Relaxed structures from a DFT study of interstitial H near the interface of h-BN on monolayer MoS2

They can include metastable forms and reference structures, such as a clean host or a free molecule. Learned potentials proposed many of the starting structures, and made any amorphous part.

A periodic cell (B252HMo52N252S104, charge -1), relaxed in HSE06+D3(BJ):
661
Lattice="11.4385 19.8119 0 -11.4384 19.8119 0 0 0 16.3476" pbc="T T T"
S -2.098 4.771 1.549
S 3.176 6.296 1.55
S 0.101 7.057 1.549
S -2.978 7.816 1.545
S 2.291 9.343 1.547
S -0.785 10.101 1.547
S -3.862 10.86 1.545
S 4.488 11.633 1.546
S 1.408 12.39 1.547
S -1.667 13.147 1.547
S -4.744 13.909 1.547
S 6.691 13.922 1.547
S -7.827 14.675 1.546
S 0.529 15.435 1.549
S -2.546 16.194 1.55
S 8.891 16.206 1.549
S 4.065 23.058 1.54
S 1.033 23.838 1.478
S -2.149 24.626 1.479
S -5.194 25.349 1.541
S 6.264 25.345 1.541
S 3.195 26.114 1.523
S 0.098 26.882 1.516
S -2.999 27.648 1.525
S -6.073 28.397 1.542
S 5.382 28.389 1.539
S 2.298 29.156 1.533
S -0.791 29.923 1.533
S -3.871 30.685 1.541
S 4.494 31.436 1.542
S 1.409 32.204 1.541
S -1.67 32.97 1.543
S 0.531 35.253 1.547
S 0.985 4.008 1.553
S 3.609 14.684 1.55
S -5.624 16.958 1.55
S 5.81 16.971 1.552
S -8.703 17.725 1.552
S 2.729 17.731 1.555
S -0.35 18.492 1.57
S -3.42 19.253 1.572
S 8.01 19.252 1.553
S -6.499 20.012 1.558
S 4.923 20.014 1.558
S -9.577 20.771 1.555
S 1.835 20.766 1.571
S -1.234 21.503 1.567
S 10.217 21.534 1.553
S -4.292 22.283 1.572
S 7.135 22.298 1.55
S -7.372 23.055 1.559
S -0.345 38.298 1.552
Mo -0.772 23.367 2.914
Mo 1.427 25.605 3.039
Mo -1.672 26.372 3.04
Mo 0.098 0.451 3.086
Mo -0.779 3.502 3.085
Mo 1.42 5.789 3.084
Mo -1.66 6.549 3.081
Mo 3.613 8.075 3.08
Mo 0.535 8.835 3.081
Mo -2.543 9.592 3.079
Mo -5.624 10.353 3.075
Mo 5.809 10.362 3.076
Mo 2.73 11.121 3.08
Mo -0.348 11.879 3.08
Mo -3.426 12.637 3.079
Mo -6.507 13.4 3.078
Mo 4.93 13.411 3.08
Mo 1.849 14.166 3.082
Mo -1.229 14.922 3.083
Mo -4.306 15.683 3.083
Mo 7.132 15.698 3.082
Mo -7.386 16.448 3.082
Mo 4.05 16.459 3.085
Mo 0.973 17.203 3.086
Mo -2.111 17.957 3.093
Mo 9.332 17.98 3.084
Mo -5.191 18.728 3.087
Mo 6.251 18.745 3.086
Mo -8.261 19.5 3.088
Mo 3.167 19.503 3.094
Mo 0.07 20.25 3.138
Mo -2.97 21.004 3.139
Mo 8.455 21.029 3.085
Mo -6.058 21.785 3.096
Mo 5.376 21.795 3.082
Mo -9.137 22.55 3.088
Mo 2.298 22.566 3.065
Mo -3.86 24.09 3.067
Mo 7.578 24.078 3.08
Mo -6.942 24.843 3.084
Mo 4.501 24.841 3.068
Mo -4.749 27.13 3.069
Mo 6.699 27.121 3.075
Mo 3.619 27.884 3.066
Mo 0.534 28.651 3.058
Mo -2.55 29.413 3.067
Mo 2.732 30.93 3.071
Mo -0.35 31.696 3.072
Mo -3.428 32.461 3.076
Mo 1.85 33.979 3.077
Mo -1.228 34.745 3.079
Mo 0.973 37.027 3.083
S 0.982 4.011 4.618
S -2.102 4.774 4.615
S 3.179 6.3 4.617
S 0.098 7.059 4.615
S -2.983 7.817 4.612
S 2.293 9.344 4.614
S -0.787 10.101 4.614
S -3.865 10.858 4.611
S 4.491 11.629 4.611
S 1.409 12.388 4.614
S -1.668 13.144 4.614
S -4.747 13.904 4.613
S 6.693 13.918 4.612
S -7.829 14.67 4.612
S 3.609 14.679 4.614
S 0.529 15.427 4.618
S -2.549 16.181 4.622
S 8.893 16.202 4.614
S -5.629 16.949 4.618
S 5.812 16.968 4.617
S -8.703 17.719 4.616
S 2.73 17.723 4.622
S -0.348 18.446 4.63
S -3.442 19.212 4.631
S 8.011 19.251 4.617
S -6.503 20.004 4.624
S 4.931 20.018 4.618
S -9.579 20.77 4.619
S 1.865 20.795 4.622
S 10.216 21.535 4.617
S -4.303 22.322 4.624
S 7.133 22.303 4.616
S -7.377 23.063 4.62
S 4.048 23.071 4.604
S 0.925 23.818 4.554
S -2.061 24.557 4.555
S 6.253 25.347 4.608
S -5.174 25.353 4.606
S 3.168 26.104 4.595
S 0.094 26.863 4.572
S -2.98 27.626 4.595
S -6.063 28.394 4.609
S 5.372 28.386 4.606
S 2.289 29.148 4.598
S -0.787 29.911 4.598
S -3.865 30.677 4.606
S 4.489 31.431 4.607
S 1.408 32.197 4.606
S -1.667 32.963 4.609
S 0.531 35.248 4.612
S -0.345 38.295 4.617
S -1.273 21.337 4.853
H -1.541 20.251 5.68
B 0.789 5.254 7.948
B -1.661 5.725 7.946
N 2.151 5.726 7.914
N -0.3 6.197 7.938
N -2.75 6.669 7.913
B 2.424 7.141 7.896
B -0.027 7.612 7.902
N 3.786 7.614 7.889
B -2.478 8.085 7.894
N 1.335 8.085 7.896
B -4.929 8.557 7.901
N -1.116 8.556 7.887
N -3.568 9.029 7.9
B 4.059 9.029 7.92
B 1.608 9.5 7.908
N 5.42 9.502 7.934
B -0.844 9.972 7.887
N 2.97 9.973 7.939
B -3.296 10.445 7.915
N 0.519 10.444 7.901
N -1.934 10.916 7.898
B 0.792 11.859 7.92
B -1.661 12.331 7.906
N -0.299 12.802 7.905
N -2.752 13.274 7.928
B -0.026 14.217 7.907
B -2.479 14.689 7.917
N 1.336 14.688 7.929
N -1.117 15.161 7.898
B 6.508 15.16 7.947
N -3.569 15.632 7.932
N 7.87 15.632 7.912
B 1.607 16.104 7.922
N 5.419 16.103 7.942
N -8.47 16.575 7.921
B -0.844 16.576 7.914
N 2.969 16.575 7.929
B -3.296 17.047 7.931
N 0.518 17.048 7.917
B 8.143 17.048 7.898
B -5.747 17.518 7.923
N -1.933 17.52 7.936
B 5.691 17.518 7.907
N 9.505 17.52 7.892
B -8.198 17.991 7.906
N -4.385 17.991 7.932
B 3.24 17.991 7.911
N 7.054 17.991 7.9
B -10.649 18.464 7.911
N -6.836 18.462 7.905
B 0.79 18.463 7.946
N 4.602 18.462 7.896
N -9.287 18.935 7.91
N 2.151 18.935 7.929
B 9.778 18.936 7.925
B 7.327 19.407 7.912
N 11.14 19.408 7.941
B -6.563 19.878 7.907
B 4.875 19.878 7.894
N 8.689 19.879 7.943
N -5.2 20.349 7.933
N 6.238 20.35 7.905
B -9.015 20.351 7.925
B 2.423 20.351 7.939
N -7.653 20.822 7.91
N 3.785 20.822 7.908
B -4.928 21.765 7.946
B 6.51 21.765 7.919
B -7.38 22.237 7.913
B 4.057 22.237 7.905
N -6.018 22.708 7.915
N 5.42 22.708 7.9
N -8.471 23.18 7.928
N 2.967 23.18 7.923
B -5.745 24.123 7.904
B 5.692 24.123 7.893
B -8.198 24.595 7.906
N -4.383 24.594 7.923
B 3.24 24.595 7.895
N 7.055 24.594 7.915
N -6.835 25.066 7.883
B 0.789 25.065 7.936
N 4.603 25.066 7.873
B -1.661 25.537 7.938
N 2.15 25.538 7.901
B -4.111 26.009 7.9
N -0.3 26.009 7.924
B 7.327 26.009 7.9
B -6.562 26.482 7.881
N -2.75 26.48 7.906
B 4.875 26.482 7.872
N -5.201 26.954 7.883
B 2.424 26.953 7.881
N 6.237 26.954 7.88
B -0.027 27.423 7.884
N 3.786 27.426 7.878
B -2.478 27.896 7.883
N 1.335 27.897 7.88
B -4.929 28.369 7.901
N -1.117 28.368 7.872
N -3.568 28.841 7.894
B 4.059 28.841 7.911
B 1.608 29.312 7.893
N 5.42 29.313 7.93
B -0.844 29.783 7.873
N 2.97 29.784 7.928
B -3.296 30.256 7.908
N 0.519 30.256 7.888
N -1.934 30.728 7.887
B 0.791 31.67 7.908
B -1.661 32.143 7.895
N -0.299 32.614 7.893
N -2.752 33.086 7.917
B -0.026 34.029 7.893
B -2.479 34.501 7.9
N 1.336 34.5 7.916
N -1.117 34.972 7.878
B 1.607 35.915 7.906
B -0.844 36.388 7.883
N 0.518 36.86 7.889
B -0.027 1.011 7.974
N -1.116 1.953 8.004
B 1.606 2.897 7.963
B -0.844 3.368 7.999
N 0.517 3.84 7.988
N -1.933 4.311 7.985
B -5.746 10.916 7.965
B 5.692 10.916 7.966
N -4.385 11.388 7.959
B 3.242 11.387 7.97
N -6.835 11.859 7.996
N 4.603 11.859 8
N 2.153 12.33 7.962
B -4.113 12.803 7.96
B 7.325 12.803 7.954
B -6.564 13.273 7.996
B 4.875 13.274 7.997
N -5.202 13.745 7.989
B 2.425 13.745 7.962
N 6.236 13.746 7.984
N -7.653 14.216 7.985
N 3.786 14.216 7.988
B -4.93 15.16 7.958
B -7.381 15.631 7.953
B 4.058 15.631 7.953
N -6.02 16.103 7.951
B -1.661 18.934 7.988
B -4.112 19.406 7.955
N -0.299 19.407 8
N -2.75 19.878 8.012
B -0.026 20.823 8.029
N -10.104 21.294 7.966
B -2.478 21.294 8.036
N 1.334 21.294 7.994
B 8.961 21.294 7.973
N -3.567 22.236 8
N 7.872 22.236 7.962
B 1.606 22.709 7.97
B -0.844 23.181 8.019
B -3.294 23.651 7.973
N 0.517 23.651 7.992
B 8.144 23.651 7.956
N -1.933 24.122 7.994
N -4.385 31.2 7.955
B 3.242 31.199 7.962
N 2.153 32.142 7.953
B 2.425 33.556 7.954
N -1.116 21.765 8.061
N -4.927 8.563 11.248
N -5.744 10.921 11.25
N 3.244 24.601 11.25
B 4.605 25.073 11.249
B 2.154 25.545 11.248
B -0.297 26.016 11.248
N 7.329 26.016 11.25
B -2.748 26.488 11.249
N 4.878 26.488 11.246
N 2.427 26.96 11.244
B 6.239 26.96 11.248
N -0.024 27.432 11.243
B 3.788 27.431 11.245
N -2.475 27.903 11.245
B 1.337 27.903 11.243
N -4.926 28.375 11.249
B -1.114 28.375 11.243
B -3.565 28.846 11.246
N 4.061 28.847 11.245
N 1.609 29.318 11.243
B 5.422 29.318 11.248
N -0.841 29.79 11.243
B 2.971 29.79 11.245
N -3.292 30.262 11.246
B 0.52 30.262 11.244
B -1.931 30.733 11.245
B -4.382 31.205 11.249
N 3.243 31.205 11.247
N 0.792 31.677 11.246
N -1.658 32.149 11.247
B 2.154 32.149 11.248
B -0.297 32.62 11.248
B -2.748 33.092 11.25
N -0.024 1.015 11.259
B -1.114 1.959 11.257
N 1.61 2.902 11.259
N -0.842 3.374 11.256
B 0.52 3.846 11.257
B -1.931 4.318 11.254
N 0.793 5.261 11.256
N -1.659 5.733 11.253
B 2.154 5.733 11.256
B -0.297 6.205 11.254
B -2.748 6.676 11.252
N 2.427 7.148 11.254
N -0.024 7.62 11.254
B 3.788 7.62 11.253
N -2.476 8.091 11.252
B 1.337 8.091 11.254
B -1.114 8.563 11.253
B -3.565 9.035 11.251
N 4.061 9.035 11.252
N 1.609 9.506 11.254
B 5.423 9.506 11.25
N -0.842 9.978 11.254
B 2.971 9.978 11.254
N -3.292 10.45 11.253
B 0.52 10.45 11.255
B -1.931 10.922 11.255
N 5.695 10.921 11.25
B -4.382 11.393 11.253
N 3.244 11.393 11.255
B -6.833 11.865 11.25
N 0.792 11.865 11.257
B 4.606 11.865 11.253
N -1.659 12.337 11.258
B 2.154 12.337 11.257
N -4.109 12.808 11.257
B -0.297 12.808 11.26
N 7.329 12.808 11.25
N -6.561 13.28 11.254
B -2.748 13.28 11.26
N 4.878 13.28 11.255
B -5.199 13.752 11.258
N 2.426 13.752 11.26
B 6.239 13.752 11.253
B -7.65 14.224 11.255
N -0.025 14.223 11.264
B 3.788 14.224 11.259
N -2.475 14.695 11.266
B 1.337 14.695 11.264
N -4.927 15.167 11.264
B -1.114 15.167 11.269
N 6.512 15.167 11.255
N -7.378 15.639 11.259
B -3.565 15.639 11.268
N 4.061 15.639 11.261
B 7.873 15.639 11.254
B -6.016 16.111 11.264
N 1.61 16.11 11.268
B 5.422 16.11 11.259
B -8.467 16.582 11.26
N -0.841 16.582 11.274
B 2.971 16.582 11.266
N -3.293 17.054 11.275
B 0.52 17.054 11.274
N 8.146 17.054 11.256
N -5.744 17.526 11.27
B -1.931 17.526 11.278
N 5.695 17.526 11.26
B 9.508 17.526 11.256
N -8.195 17.997 11.263
B -4.382 17.998 11.275
N 3.244 17.997 11.267
B 7.056 17.997 11.258
N -10.646 18.469 11.259
B -6.833 18.469 11.268
N 0.793 18.469 11.276
B 4.605 18.469 11.263
B -9.284 18.941 11.262
N -1.659 18.941 11.281
B 2.154 18.941 11.271
N 9.78 18.941 11.258
N -4.11 19.412 11.278
B -0.297 19.413 11.279
N 7.329 19.412 11.258
B 11.142 19.412 11.259
N -6.561 19.884 11.27
B -2.748 19.884 11.28
N 4.878 19.884 11.261
B 8.69 19.884 11.257
N -9.012 20.356 11.263
B -5.199 20.356 11.274
N 2.427 20.356 11.268
B 6.239 20.356 11.258
B -7.65 20.828 11.266
N -0.024 20.827 11.275
B 3.788 20.828 11.263
B -10.101 21.299 11.26
N -2.476 21.299 11.277
B 1.337 21.299 11.269
N 8.963 21.299 11.257
N -4.927 21.771 11.272
B -1.114 21.771 11.273
N 6.511 21.771 11.256
N -7.378 22.243 11.264
B -3.565 22.243 11.272
N 4.061 22.243 11.258
B 7.873 22.243 11.255
B -6.016 22.714 11.266
N 1.61 22.714 11.261
B 5.422 22.714 11.255
B -8.467 23.186 11.261
N -0.841 23.186 11.264
B 2.971 23.186 11.256
N -3.293 23.658 11.264
B 0.52 23.658 11.259
N 8.146 23.658 11.254
N -5.744 24.13 11.261
B -1.931 24.13 11.26
N 5.695 24.129 11.251
N -8.195 24.601 11.258
B -4.382 24.601 11.259
B 7.056 24.601 11.251
B -6.833 25.073 11.257
N 0.793 25.073 11.25
N -1.658 25.545 11.251
N -4.11 26.016 11.252
N -6.561 26.488 11.254
B -5.199 26.96 11.251
N 2.426 33.564 11.252
N -0.025 34.036 11.251
N -2.475 34.507 11.252
B 1.337 34.507 11.253
B -1.114 34.979 11.253
N 1.61 35.922 11.256
N -0.841 36.394 11.255
B 0.52 36.866 11.257
B -0.022 1.021 14.544
N -1.111 1.963 14.512
B -0.839 3.378 14.515
N 0.522 3.85 14.528
N -1.929 4.321 14.524
B -5.742 10.927 14.534
B 5.697 10.927 14.533
N -4.38 11.398 14.546
B 3.247 11.398 14.539
N -6.831 11.869 14.503
N 4.608 11.87 14.506
B 7.33 12.813 14.545
B -6.559 13.284 14.511
B 4.879 13.284 14.512
N -5.198 13.756 14.525
N 6.24 13.756 14.522
N -7.648 14.227 14.523
N 3.79 14.227 14.527
B 8.966 21.304 14.542
N -1.111 21.775 14.515
N 7.877 22.246 14.549
B 1.61 22.719 14.548
B -0.84 23.19 14.507
N 0.522 23.662 14.51
N -1.929 24.133 14.511
B 0.794 25.076 14.547
B -1.657 25.547 14.548
N -4.38 31.211 14.54
B 3.247 31.209 14.531
N 2.158 32.152 14.542
B 2.43 33.567 14.549
B 1.611 2.907 14.557
B 0.794 5.264 14.564
B -1.657 5.736 14.56
N 2.155 5.737 14.598
N -0.295 6.208 14.57
N -2.746 6.679 14.589
B 2.429 7.152 14.613
B -0.023 7.623 14.606
N 3.791 7.625 14.618
B -2.474 8.095 14.61
N 1.339 8.095 14.612
B -4.925 8.568 14.596
N -1.112 8.567 14.619
N -3.563 9.04 14.602
B 4.064 9.04 14.585
B 1.613 9.511 14.601
N 5.425 9.512 14.565
B -0.839 9.982 14.622
N 2.974 9.983 14.569
B -3.291 10.455 14.59
N 0.523 10.454 14.609
N -1.929 10.926 14.611
B 0.796 11.869 14.594
B -1.657 12.341 14.609
N 2.157 12.341 14.551
B -4.109 12.813 14.552
N -0.294 12.812 14.612
N -2.747 13.284 14.59
B 2.429 13.755 14.556
B -0.022 14.227 14.619
B -2.474 14.699 14.613
N 1.34 14.698 14.597
B -4.925 15.17 14.567
N -1.112 15.171 14.637
B 6.513 15.17 14.563
B -7.376 15.642 14.564
N -3.564 15.642 14.604
B 4.062 15.642 14.567
N 7.874 15.642 14.597
N -6.015 16.113 14.575
B 1.612 16.114 14.614
N 5.423 16.113 14.574
N -8.465 16.585 14.596
B -0.839 16.587 14.64
N 2.973 16.585 14.601
B -3.291 17.058 14.625
N 0.523 17.058 14.635
B 8.148 17.058 14.615
B -5.742 17.529 14.616
N -1.929 17.53 14.633
B 5.696 17.529 14.612
N 9.51 17.53 14.621
B -8.193 18.001 14.619
N -4.38 18.001 14.625
B 3.245 18.002 14.622
N 7.059 18.001 14.616
B -10.644 18.474 14.607
N -6.831 18.473 14.63
B 0.794 18.475 14.617
N 4.607 18.473 14.628
N -9.282 18.946 14.612
B -1.656 18.946 14.603
N 2.156 18.946 14.617
B 9.783 18.946 14.591
B -4.106 19.417 14.617
N -0.294 19.418 14.585
B 7.332 19.417 14.605
N 11.144 19.418 14.576
B -6.558 19.889 14.634
N -2.745 19.889 14.584
B 4.88 19.889 14.628
N 8.694 19.889 14.573
B -9.01 20.361 14.6
N -5.196 20.36 14.623
B 2.427 20.362 14.602
N 6.243 20.36 14.612
N -7.648 20.832 14.621
B -0.023 20.833 14.551
N 3.79 20.833 14.616
N -10.099 21.304 14.555
B -2.472 21.304 14.552
N 1.339 21.305 14.555
B -4.922 21.775 14.604
B 6.515 21.775 14.592
B -7.375 22.248 14.616
N -3.561 22.246 14.557
B 4.062 22.248 14.606
N -6.013 22.718 14.617
N 5.425 22.718 14.605
N -8.466 23.191 14.594
N 2.972 23.191 14.58
B -3.289 23.661 14.551
B 8.149 23.661 14.55
B -5.74 24.133 14.615
B 5.697 24.133 14.606
B -8.193 24.605 14.61
N -4.379 24.604 14.587
B 3.244 24.605 14.596
N 7.06 24.604 14.585
N -6.831 25.077 14.63
N 4.607 25.077 14.619
N 2.155 25.548 14.58
B -4.107 26.02 14.596
N -0.296 26.019 14.553
B 7.331 26.02 14.599
B -6.558 26.492 14.625
N -2.746 26.491 14.577
B 4.88 26.492 14.616
N -5.196 26.964 14.615
B 2.428 26.963 14.597
N 6.242 26.964 14.614
B -0.023 27.434 14.591
N 3.791 27.436 14.605
B -2.474 27.906 14.598
N 1.339 27.907 14.596
B -4.924 28.38 14.593
N -1.112 28.379 14.605
N -3.563 28.852 14.591
B 4.063 28.851 14.576
B 1.613 29.322 14.588
N 5.425 29.324 14.563
B -0.839 29.794 14.609
N 2.975 29.795 14.557
B -3.291 30.267 14.58
N 0.523 30.266 14.596
N -1.929 30.738 14.599
B 0.796 31.681 14.583
B -1.657 32.153 14.598
N -0.294 32.624 14.602
N -2.747 33.096 14.581
B -0.022 34.039 14.609
B -2.474 34.511 14.604
N 1.34 34.51 14.589
N -1.112 34.983 14.627
B 1.612 35.926 14.606
B -0.839 36.398 14.628
N 0.523 36.87 14.625
